Relaxed structures: SrYAgSe3

In SrYAgSe3, every Y atom was replaced by In, La, Lu or Bi. Each began in the structure of SrYAgSe3, and the atoms and the lattice relaxed within its symmetry.

SrYAgSe3 (Cmcm), relaxed in r2SCAN+D3(BJ):
{"group": "Cmcm", "cell": {"a": 4.157, "b": 13.697, "c": 10.618}, "sites": [["Ag", "4c", 0, 0.4721, 0.25], ["Se", "4c", 0, 0.0894, 0.25], ["Se", "8f", 0, 0.3584, 0.0546], ["Sr", "4c", 0, 0.2452, 0.75], ["Y", "4a", 0, 0, 0]]}

SrYAgSe3 (Cmcm), relaxed in HSE12+SOC:
{"group": "Cmcm", "cell": {"a": 4.179, "b": 13.804, "c": 10.706}, "sites": [["Ag", "4c", 0, 0.4734, 0.25], ["Se", "4c", 0, 0.0894, 0.25], ["Se", "8f", 0, 0.3604, 0.0554], ["Sr", "4c", 0, 0.2452, 0.75], ["Y", "4a", 0, 0, 0]]}

SrInAgSe3 (Cmcm), unstable to distortion according to a learned potential, relaxed in PBEsol:
{"group": "Cmcm", "cell": {"a": 4.12, "b": 13.079, "c": 10.676}, "sites": [["Ag", "4c", 0, 0.4575, 0.25], ["In", "4a", 0, 0, 0], ["Se", "4c", 0, 0.0817, 0.25], ["Se", "8f", 0, 0.357, 0.0404], ["Sr", "4c", 0, 0.2471, 0.75]]}

SrInAgSe3 (Cmcm), unstable to distortion according to a learned potential, relaxed in r2SCAN+D3(BJ):
{"group": "Cmcm", "cell": {"a": 4.123, "b": 13.257, "c": 10.717}, "sites": [["Ag", "4c", 0, 0.4579, 0.25], ["In", "4a", 0, 0, 0], ["Se", "4c", 0, 0.0828, 0.25], ["Se", "8f", 0, 0.3592, 0.0406], ["Sr", "4c", 0, 0.2476, 0.75]]}

SrInAgSe3 (Cmcm), unstable to distortion according to a learned potential, relaxed in HSE06:
{"group": "Cmcm", "cell": {"a": 4.134, "b": 13.404, "c": 10.821}, "sites": [["Ag", "4c", 0, 0.459, 0.25], ["In", "4a", 0, 0, 0], ["Se", "4c", 0, 0.0829, 0.25], ["Se", "8f", 0, 0.3618, 0.0412], ["Sr", "4c", 0, 0.2491, 0.75]]}

SrInAgSe3 (Cmcm), unstable to distortion according to a learned potential, relaxed in HSE12+SOC:
{"group": "Cmcm", "cell": {"a": 4.126, "b": 13.402, "c": 10.805}, "sites": [["Ag", "4c", 0, 0.4595, 0.25], ["In", "4a", 0, 0, 0], ["Se", "4c", 0, 0.0831, 0.25], ["Se", "8f", 0, 0.3622, 0.0411], ["Sr", "4c", 0, 0.249, 0.75]]}

SrLaAgSe3 (Cmcm), relaxed in r2SCAN+D3(BJ):
{"group": "Cmcm", "cell": {"a": 4.27, "b": 13.779, "c": 11.072}, "sites": [["Ag", "4c", 0, 0.4754, 0.25], ["La", "4a", 0, 0, 0], ["Se", "4c", 0, 0.0915, 0.25], ["Se", "8f", 0, 0.3549, 0.0669], ["Sr", "4c", 0, 0.2456, 0.75]]}

SrLaAgSe3 (Cmcm), relaxed in HSE06:
{"group": "Cmcm", "cell": {"a": 4.292, "b": 13.906, "c": 11.181}, "sites": [["Ag", "4c", 0, 0.4775, 0.25], ["La", "4a", 0, 0, 0], ["Se", "4c", 0, 0.0921, 0.25], ["Se", "8f", 0, 0.3574, 0.0682], ["Sr", "4c", 0, 0.2445, 0.75]]}

SrLaAgSe3 (Cmcm), relaxed in HSE12+SOC:
{"group": "Cmcm", "cell": {"a": 4.291, "b": 13.901, "c": 11.177}, "sites": [["Ag", "4c", 0, 0.4775, 0.25], ["La", "4a", 0, 0, 0], ["Se", "4c", 0, 0.0921, 0.25], ["Se", "8f", 0, 0.3574, 0.0683], ["Sr", "4c", 0, 0.2446, 0.75]]}

SrLuAgSe3 (Cmcm), relaxed in r2SCAN+D3(BJ):
{"group": "Cmcm", "cell": {"a": 4.115, "b": 13.64, "c": 10.485}, "sites": [["Ag", "4c", 0, 0.4701, 0.25], ["Lu", "4a", 0, 0, 0], ["Se", "4c", 0, 0.088, 0.25], ["Se", "8f", 0, 0.36, 0.05], ["Sr", "4c", 0, 0.245, 0.75]]}

SrLuAgSe3 (Cmcm), relaxed in HSE06:
{"group": "Cmcm", "cell": {"a": 4.149, "b": 13.77, "c": 10.605}, "sites": [["Ag", "4c", 0, 0.4716, 0.25], ["Lu", "4a", 0, 0, 0], ["Se", "4c", 0, 0.0882, 0.25], ["Se", "8f", 0, 0.3614, 0.0515], ["Sr", "4c", 0, 0.2451, 0.75]]}

SrLuAgSe3 (Cmcm), relaxed in HSE12+SOC:
{"group": "Cmcm", "cell": {"a": 4.147, "b": 13.759, "c": 10.598}, "sites": [["Ag", "4c", 0, 0.4716, 0.25], ["Lu", "4a", 0, 0, 0], ["Se", "4c", 0, 0.0881, 0.25], ["Se", "8f", 0, 0.3614, 0.0514], ["Sr", "4c", 0, 0.2454, 0.75]]}

SrBiAgSe3 (Cmcm), relaxed in PBEsol:
{"group": "Cmcm", "cell": {"a": 4.208, "b": 13.497, "c": 10.731}, "sites": [["Ag", "4c", 0, 0.4681, 0.25], ["Bi", "4a", 0, 0, 0], ["Se", "4c", 0, 0.0891, 0.25], ["Se", "8f", 0, 0.3504, 0.0537], ["Sr", "4c", 0, 0.2449, 0.75]]}

SrBiAgSe3 (Cmcm), relaxed in r2SCAN+D3(BJ):
{"group": "Cmcm", "cell": {"a": 4.233, "b": 13.662, "c": 10.763}, "sites": [["Ag", "4c", 0, 0.4692, 0.25], ["Bi", "4a", 0, 0, 0], ["Se", "4c", 0, 0.0899, 0.25], ["Se", "8f", 0, 0.3524, 0.0538], ["Sr", "4c", 0, 0.2455, 0.75]]}

SrBiAgSe3 (Cmcm), relaxed in HSE06:
{"group": "Cmcm", "cell": {"a": 4.253, "b": 13.786, "c": 10.842}, "sites": [["Ag", "4c", 0, 0.4698, 0.25], ["Bi", "4a", 0, 0, 0], ["Se", "4c", 0, 0.0891, 0.25], ["Se", "8f", 0, 0.3546, 0.0542], ["Sr", "4c", 0, 0.2462, 0.75]]}

SrBiAgSe3 (Cmcm), relaxed in HSE12+SOC:
{"group": "Cmcm", "cell": {"a": 4.254, "b": 13.764, "c": 10.847}, "sites": [["Ag", "4c", 0, 0.4694, 0.25], ["Bi", "4a", 0, 0, 0], ["Se", "4c", 0, 0.0887, 0.25], ["Se", "8f", 0, 0.3541, 0.0542], ["Sr", "4c", 0, 0.2467, 0.75]]}

SrInAgSe3 (Cmcm), held on the lattice of SrYAgSe3, relaxed in r2SCAN:
{"group": "Cmcm", "cell": {"a": 4.182, "b": 13.82, "c": 10.707}, "sites": [["Ag", "4c", 0, 0.4606, 0.25], ["In", "4a", 0, 0, 0], ["Se", "4c", 0, 0.0822, 0.25], ["Se", "8f", 0, 0.3632, 0.0417], ["Sr", "4c", 0, 0.2503, 0.75]]}

SrInAgSe3 (Cmcm), held on the lattice of SrYAgSe3, relaxed in PBEsol:
{"group": "Cmcm", "cell": {"a": 4.123, "b": 13.598, "c": 10.537}, "sites": [["Ag", "4c", 0, 0.4607, 0.25], ["In", "4a", 0, 0, 0], ["Se", "4c", 0, 0.0825, 0.25], ["Se", "8f", 0, 0.3599, 0.041], ["Sr", "4c", 0, 0.2474, 0.75]]}

SrInAgSe3 (Cmcm), held on the lattice of SrYAgSe3, relaxed in r2SCAN+D3(BJ):
{"group": "Cmcm", "cell": {"a": 4.157, "b": 13.698, "c": 10.618}, "sites": [["Ag", "4c", 0, 0.4612, 0.25], ["In", "4a", 0, 0, 0], ["Se", "4c", 0, 0.0831, 0.25], ["Se", "8f", 0, 0.3617, 0.0413], ["Sr", "4c", 0, 0.2486, 0.75]]}

SrInAgSe3 (Cmcm), held on the lattice of SrYAgSe3, relaxed in HSE06:
{"group": "Cmcm", "cell": {"a": 4.18, "b": 13.815, "c": 10.712}, "sites": [["Ag", "4c", 0, 0.462, 0.25], ["In", "4a", 0, 0, 0], ["Se", "4c", 0, 0.0829, 0.25], ["Se", "8f", 0, 0.3643, 0.0414], ["Sr", "4c", 0, 0.2508, 0.75]]}

SrInAgSe3 (Cmcm), held on the lattice of SrYAgSe3, relaxed in HSE12+SOC:
{"group": "Cmcm", "cell": {"a": 4.179, "b": 13.805, "c": 10.706}, "sites": [["Ag", "4c", 0, 0.4623, 0.25], ["In", "4a", 0, 0, 0], ["Se", "4c", 0, 0.0829, 0.25], ["Se", "8f", 0, 0.3648, 0.0413], ["Sr", "4c", 0, 0.2511, 0.75]]}
